Relaxed structures: CuC4N6

In CuC4N6, a fraction x of the Cu atoms was replaced by Co. Every composition used one cell of 22 atoms with 2 of these sites, and the atoms and the lattice relaxed.

CuC4N6 (P42/mnm), spin-polarized, relaxed in r2SCAN+rVV10 (VASP):
{"group": "P4_2/mnm", "cell": {"a": 6.676, "c": 7.348}, "sites": [["C", "8j", 0.1826, 0.8174, 0.3434], ["Cu", "2a", 0, 0, 0], ["N", "4f", 0.2433, 0.7567, 0.5], ["N", "8j", 0.1435, 0.8565, 0.1923]]}

CuC4N6 (P42/mnm), spin-polarized, relaxed in rev-vdW-DF2 (VASP):
{"group": "P4_2/mnm", "cell": {"a": 6.732, "c": 7.398}, "sites": [["C", "8j", 0.1794, 0.8206, 0.343], ["Cu", "2a", 0, 0, 0], ["N", "4f", 0.2379, 0.7621, 0.5], ["N", "8j", 0.1425, 0.8575, 0.1913]]}

CoCuC8N12 (Cmmm), spin-polarized, not the ground state, unstable to distortion according to a learned potential, relaxed in rev-vdW-DF2 (VASP):
{"group": "Cmmm", "cell": {"a": 9.353, "b": 9.457, "c": 7.294}, "sites": [["C", "8n", 0, 0.1764, 0.3416], ["C", "8o", 0.1944, 0.5, 0.1564], ["Co", "2a", 0, 0, 0], ["Cu", "2c", 0, 0.5, 0.5], ["N", "4g", 0.2388, 0, 0], ["N", "4j", 0, 0.2372, 0.5], ["N", "8n", 0, 0.1359, 0.1891], ["N", "8o", 0.147, 0.5, 0.3052]]}

CoC4N6 (P42/mnm), spin-polarized, relaxed in rev-vdW-DF2 (VASP) (doubtful):
{"group": "P4_2/mnm", "cell": {"a": 6.537, "c": 7.178}, "sites": [["C", "8j", 0.1883, 0.8117, 0.3414], ["Co", "2a", 0, 0, 0], ["N", "4f", 0.2435, 0.2435, 0], ["N", "8j", 0.139, 0.861, 0.1908]]}
